Relaxed surfaces of CuInP2S6 (Cc)

Miller indices refer to the conventional cell with roughly a = 6.1 Å, b = 10.6 Å, c = 13.6 Å, beta = 98.8°. A slab's termination, or an adsorbate's site, needn't be the most stable one. Unless it was free, the lattice is the bulk crystal's, which may come from another functional.

A (001) slab (2 Cu, 2 In, 4 P and 12 S atoms), relaxed in r2SCAN+rVV10 with the first 9 atoms held:
20
Lattice="6.0923 0 0 3.0462 5.2759 0 0 0 24.2928" pbc="T T F"
P 4.011 4.403 10.016
S 5.998 0.77 10.516
S 3.113 2.671 10.529
S 5.956 4.48 10.572
S 4.112 1.024 13.725
S 7.187 2.47 13.72
S 3.866 4.365 13.755
Cu 6.076 4.377 13.868
P 6.065 0.865 14.334
S 1.843 0.9 7.189
S 5.137 2.79 7.185
S 8.17 4.265 7.181
Cu 4.036 0.892 7.513
P 4.033 4.411 7.786
In 7.065 2.654 9.107
In 3.008 2.62 15.676
P 6.054 0.868 16.566
S 1.905 0.778 17.096
S 5.16 2.597 17.087
S 8.046 4.505 17.085

A (010) slab (6 Cu, 6 In, 12 P and 36 S atoms), relaxed in r2SCAN+rVV10:
60
Lattice="6.0923 0 0 2.0415 13.1007 0 0 0 30.132" pbc="T T F"
S 3.804 10.096 7.261
S 6.327 13.059 7.318
In 1.979 11.465 8.334
S 1.278 0.463 8.804
S 2.811 3.464 8.929
S 5.325 6.334 8.865
P 4.843 10.473 8.968
P 5.199 12.708 8.953
S 6.642 9.563 9.052
Cu 1.078 4.99 9.572
P 4.215 6.037 10.49
S 5.865 3.184 10.553
P 3.887 3.829 10.566
S 2.305 6.737 10.57
S 3.68 10.182 10.589
S 4.074 0.038 10.712
Cu 6.199 0.892 10.765
S 5.234 6.662 12.208
S 3.076 3.36 12.372
In 1.054 4.901 12.372
S 7.123 9.972 12.516
In 5.021 11.444 12.545
S 1.169 0.294 12.669
S 4.171 0.272 14.089
Cu 4.136 6.547 14.112
S 1.93 6.744 14.112
P 1.966 10.509 14.233
P 2.067 12.747 14.248
S 5.986 3.485 14.253
S 3.9 9.91 14.278
S 2.88 3.359 15.854
P 0.945 3.958 15.898
P 1.046 6.196 15.884
S 7.007 10.035 15.879
S 0.91 0.194 16.02
S 5.192 6.823 16.043
Cu 5.157 13.098 16.02
S 2.189 6.845 17.463
S 6.102 3.422 17.616
In 4.001 4.893 17.587
S 4.097 9.911 17.76
In 2.075 11.451 17.76
S 4.213 0.112 17.924
S 5.095 6.589 19.42
Cu 7.219 7.443 19.367
S 2.659 3.632 19.543
S 1.284 0.187 19.562
S 6.886 9.734 19.579
P 4.908 10.38 19.566
P 5.236 12.588 19.642
Cu 2.099 11.541 20.56
S 5.621 3.012 21.08
P 3.822 3.923 21.164
P 4.178 6.158 21.179
S 3.832 10.015 21.203
S 2.298 7.014 21.328
S 6.346 12.884 21.267
In 0.958 4.914 21.798
S 5.306 6.509 22.814
S 2.783 3.545 22.871

A (023) slab (8 Cu, 8 In, 16 P and 48 S atoms), relaxed in r2SCAN+rVV10 with the first 40 atoms held:
80
Lattice="6.0923 0 0 -1.0047 20.5461 0 0 0 29.7371" pbc="T T F"
S 0.062 4.846 11.744
S 3.129 20.407 11.973
P 2.014 4.335 12.112
S 1.082 15.574 12.12
S 4.994 10.761 12.475
In -0.031 13.119 12.583
S 3.136 5.963 12.663
P 3.035 15.308 12.691
S 0.927 1.333 13.175
S 3.882 17.045 13.378
Cu 0 16.964 13.457
S 2.108 12.217 13.696
P 1.986 2.918 13.837
S -0.185 7.4 13.898
Cu 2.025 7.338 13.992
S 3.93 2.504 14.217
In 5.041 4.85 14.243
P 3.007 13.878 14.406
S 1.111 18.527 14.559
S 4.951 13.583 14.883
S 3.108 8.911 15.108
S 1.087 3.925 15.337
P 5.06 8.399 15.476
S 4.128 19.638 15.484
S 1.948 14.825 15.839
In 3.015 17.183 15.947
S 0.09 10.027 16.027
P -0.011 19.372 16.055
S 3.973 5.397 16.539
S 1.84 0.563 16.742
Cu 4.05 0.482 16.821
S 5.154 16.281 17.06
P 5.032 6.982 17.201
S 2.861 11.465 17.262
Cu 5.071 11.402 17.356
S 0.884 6.568 17.581
In 1.995 8.914 17.607
P -0.04 17.942 17.77
S 5.162 2.045 17.923
S 1.905 17.647 18.247
S -0.725 19.691 7.443
S 1.119 10.234 7.866
S 3.311 0.626 8.248
P 5.222 0.133 8.732
S 4.257 11.579 8.712
Cu 1.047 19.27 8.962
P 0.12 11.208 9.315
S 0.129 1.835 9.443
In 3.058 9.373 9.405
S 2.798 17.828 9.71
S 0.94 12.951 10.009
Cu 3.133 12.802 10.181
S 5.137 8.149 10.312
S 2.903 3.37 10.538
P 3.923 19.304 10.453
Cu 5.088 3.117 10.833
In 2.036 0.763 10.857
S -0.226 18.843 10.963
P -0.038 9.796 11.057
S 4.183 14.454 11.203
S 1.869 9.43 11.647
S 0.134 13.128 18.248
S 4.102 7.986 18.718
P 2.035 12.523 18.806
S 2.2 3.395 18.884
S 4.983 18.857 19.207
In 0.881 0.743 19.298
P 4.111 3.015 19.455
S 3.115 14.076 19.527
S 0.598 9.623 19.802
S 5.26 4.476 20.2
In 4.891 12.445 20.305
S 2.016 20.421 20.356
P 1.709 11.115 20.537
Cu 0.943 3.069 20.883
P 3.815 1.586 21.126
S 3.535 10.553 21.201
S 5.755 1.182 21.687
S 0.704 12.254 21.91
S 2.687 2.608 22.419

A (023) slab (8 Cu, 8 In, 16 P and 48 S atoms), relaxed in r2SCAN+rVV10 with the first 40 atoms held:
80
Lattice="6.0923 0 0 -1.0047 20.5461 0 0 0 29.7371" pbc="T T F"
S 0.062 4.846 11.744
S 3.129 20.407 11.973
P 2.014 4.335 12.112
S 1.082 15.574 12.12
S 4.994 10.761 12.475
In -0.031 13.119 12.583
S 3.136 5.963 12.663
P 3.035 15.308 12.691
S 0.927 1.333 13.175
S 3.882 17.045 13.378
Cu 0 16.964 13.457
S 2.108 12.217 13.696
P 1.986 2.918 13.837
S -0.185 7.4 13.898
Cu 2.025 7.338 13.992
S 3.93 2.504 14.217
In 5.041 4.85 14.243
P 3.007 13.878 14.406
S 1.111 18.527 14.559
S 4.951 13.583 14.883
S 3.108 8.911 15.108
S 1.087 3.925 15.337
P 5.06 8.399 15.476
S 4.128 19.638 15.484
S 1.948 14.825 15.839
In 3.015 17.183 15.947
S 0.09 10.027 16.027
P -0.011 19.372 16.055
S 3.973 5.397 16.539
S 1.84 0.563 16.742
Cu 4.05 0.482 16.821
S 5.154 16.281 17.06
P 5.032 6.982 17.201
S 2.861 11.465 17.262
Cu 5.071 11.402 17.356
S 0.884 6.568 17.581
In 1.995 8.914 17.607
P -0.04 17.942 17.77
S 5.162 2.045 17.923
S 1.905 17.647 18.247
S -0.723 19.698 7.442
S 1.081 10.269 7.849
S 3.308 0.627 8.247
P 5.222 0.14 8.732
S 4.218 11.579 8.731
Cu 1.048 19.27 8.954
In 3.04 9.32 9.345
P 0.087 11.216 9.311
S 0.128 1.841 9.438
S 2.798 17.837 9.702
S 0.904 12.964 10.011
Cu 3.095 12.801 10.197
S 5.144 8.15 10.324
P 3.923 19.311 10.449
S 2.904 3.368 10.538
Cu 5.089 3.12 10.831
In 2.035 0.772 10.861
S -0.223 18.848 10.955
P -0.037 9.801 11.051
S 4.171 14.45 11.204
S 1.882 9.466 11.619
S 0.135 13.125 18.249
S 4.1 7.983 18.719
P 2.036 12.521 18.808
S 2.197 3.391 18.892
S 4.984 18.859 19.208
In 0.883 0.738 19.293
P 4.112 3.012 19.456
S 3.116 14.072 19.531
S 0.595 9.621 19.801
S 5.261 4.47 20.205
In 4.892 12.438 20.306
S 2.017 20.417 20.357
P 1.708 11.112 20.538
Cu 0.945 3.065 20.888
P 3.817 1.581 21.126
S 3.534 10.547 21.199
S 5.758 1.179 21.687
S 0.706 12.25 21.911
S 2.689 2.602 22.421

A (113) slab (8 Cu, 8 In, 16 P and 48 S atoms), relaxed in r2SCAN+rVV10 with the first 40 atoms held:
80
Lattice="6.0921 0 0 -2.0246 21.9375 0 0 0 29.5505" pbc="T T F"
In 5.841 0.408 11.763
S 4.816 2.793 11.828
In 4.859 11.363 11.774
S 3.76 13.709 11.798
P 0.763 20.137 11.772
S 1.592 18.347 12.339
S 2.895 7.243 12.439
Cu 3.799 18.442 12.452
P 4.847 7.745 12.831
S 1.915 1.242 12.913
S 0.902 12.284 12.928
S -0.131 6.099 13.335
S -1.169 16.833 13.472
P 0.785 21.486 13.55
S 3.803 10.727 14.034
S 2.734 21.721 14.014
S 2.638 4.57 14.435
S 1.848 15.683 14.366
Cu 4.845 4.636 14.564
P 4.853 9.102 14.604
In 1.813 7.131 14.925
S 0.714 9.477 14.949
P 3.809 15.905 14.923
In 0.77 18.114 14.914
S -0.254 20.498 14.979
S 4.638 14.115 15.49
S -0.151 3.011 15.59
Cu 0.753 14.21 15.603
P 1.8 3.514 15.982
S 3.948 8.052 16.079
S 2.937 18.947 16.064
S 2.915 1.867 16.485
S 1.877 12.601 16.622
P 3.83 17.254 16.701
S 0.756 6.495 17.184
S -0.313 17.489 17.165
S 4.893 11.451 17.517
S 5.684 0.338 17.586
Cu 1.799 0.404 17.715
P 1.807 4.87 17.755
S 0.819 3.43 7.166
S 3.953 2.122 8.018
S 3.142 13 8.328
P -0.176 2.454 8.599
In 2.803 4.401 8.668
S 0.088 11.513 9.112
S 0.638 0.666 9.221
Cu 2.827 0.84 9.424
P 2.002 11.979 9.608
S 4.944 5.475 9.752
Cu -1.112 13.394 9.8
S 3.002 10.272 10.256
S 1.883 21.072 10.326
P -0.24 3.795 10.399
S 0.662 14.821 10.629
S 1.692 4.052 10.937
S -1.195 19.902 11.201
S -0.354 8.785 11.303
P 1.748 13.316 11.369
Cu 1.824 8.987 11.598
In 4.829 2.965 18.029
P 0.764 11.649 18.113
In 3.699 13.883 18.063
S 2.745 16.313 18.112
S 3.731 5.255 18.203
S 0.941 20.573 18.508
S 1.852 10.117 18.797
P 2.841 21.167 19.091
S 0.853 3.798 19.214
S -0.29 14.743 19.22
Cu 3.663 11.484 19.564
S 3.908 19.592 19.788
P 0.498 12.984 19.867
S 3.445 2.107 20.194
S 2.443 13.337 20.442
In -0.392 21.19 20.586
P 4.544 0.58 20.868
S -0.636 11.879 21.089
S 0.279 1.111 21.557
S 1.508 21.338 22.202
